Relaxed structures from a DFT study of the aqueous cleavage of the Si-O bond of Si(OSi(OH)3)(OH)2-OSi(OH)3 (a cluster model of SiO2) by acid hydrolysis with H3O⁺; 3 further explicit waters

They can include metastable forms and fragments. Learned potentials proposed many of the starting structures.

The reactants' complex (17 H, 14 O and 3 Si atoms, charge +1, singlet), relaxed in B3LYP-D4 in a continuum of water:
34
pbc="F F F"
O 2.147 1.84 1.165
Si 2.635 0.814 -0.035
O 1.821 1.27 -1.37
O 4.24 0.846 -0.282
O 2.304 -0.719 0.365
Si 1.219 -1.867 0.763
O 2.092 -3.24 0.846
O 0.516 -1.588 2.197
O 0.081 -1.935 -0.398
Si -0.498 -1.448 -1.838
O -1.619 -0.273 -1.611
O -1.123 -2.791 -2.521
O 0.667 -0.843 -2.802
O -0.456 2.334 1.351
O -3.363 -0.654 0.411
O -1.54 0.192 2.235
O -0.698 2.234 -1.194
H 2.595 1.806 2.026
H 0.962 1.765 -1.315
H 4.662 1.674 -0.556
H 1.66 -4.058 1.132
H -0.245 -0.955 2.244
H -2.311 -0.419 -0.914
H -1.613 -2.717 -3.353
H 1.173 -0.074 -2.459
H -0.662 2.366 0.347
H -0.911 1.488 1.728
H 0.536 2.186 1.399
H -4.191 -0.148 0.364
H -3.635 -1.581 0.518
H -2.255 -0.119 1.62
H -1.957 0.296 3.105
H -1.141 1.38 -1.437
H -1.093 2.936 -1.733

The products' complex (17 H, 14 O and 3 Si atoms, charge +1, singlet), relaxed in B3LYP-D4 in a continuum of water:
34
pbc="F F F"
O 1.98 1.353 1.235
Si 2.314 0.898 -0.294
O 1.23 1.595 -1.311
O 3.792 1.442 -0.695
O 2.237 -0.719 -0.465
Si 1.44 -2.118 -0.266
O 1.229 -2.43 1.337
O -0.053 -2.062 -0.914
O -1.852 -0.634 0.507
Si -1.644 -0.18 2.06
O -0.828 -1.359 2.813
O -0.809 1.257 1.994
O -3.007 0.155 2.881
O -0.903 2.671 -0.274
O 2.349 -3.227 -1.031
O -0.267 -0.008 -2.834
O -2.398 1.05 -1.54
H 1.062 1.273 1.566
H 0.763 1.017 -1.981
H 4.564 1.169 -0.177
H 2.008 -2.47 1.915
H -0.77 -1.616 -0.392
H -0.079 -1.793 2.338
H -0.78 1.809 2.794
H -3.587 -0.564 3.174
H -2.194 -0.013 -0.185
H -0.922 2.262 0.642
H -0.017 2.373 -0.675
H -1.603 2.143 -0.815
H 2.052 -4.149 -1.064
H -0.107 -0.185 -3.774
H -0.195 -0.872 -2.37
H -1.769 0.677 -2.208
H -3.232 1.251 -1.993

An intermediate (17 H, 14 O and 3 Si atoms, charge +1, singlet), relaxed in B3LYP-D4 in a continuum of water:
34
pbc="F F F"
O 1.567 -1.953 -0.12
Si 0.737 -1.236 -1.358
O 1.69 -0.186 -2.18
O 0.136 -2.328 -2.394
O -0.382 -0.349 -0.639
Si -1.437 0.323 0.418
O -3.005 0.534 -0.055
O -1.052 0.191 2.045
O -0.93 1.936 0.237
Si 0.236 2.771 -0.49
O 0.533 2.364 -2.045
O -0.253 4.333 -0.479
O 1.615 2.547 0.402
O 1.222 -1.121 2.359
O -2.012 -1.61 0.739
O -2.332 -3.08 -1.498
O 2.581 0.972 2.405
H 2.254 -2.614 -0.3
H 2.228 -0.476 -2.932
H -0.741 -2.723 -2.16
H -3.203 1.445 -0.319
H -0.802 1.043 2.438
H 0.982 1.506 -2.209
H 0.278 4.992 -0.95
H 2.437 2.93 0.056
H 0.287 -0.746 2.326
H 1.833 -0.257 2.417
H 1.394 -1.522 1.451
H -2.755 -1.725 1.353
H -2.224 -2.146 -0.072
H -3.053 -2.798 -2.086
H -2.497 -4.021 -1.324
H 2.49 1.447 3.246
H 2.178 1.559 1.717
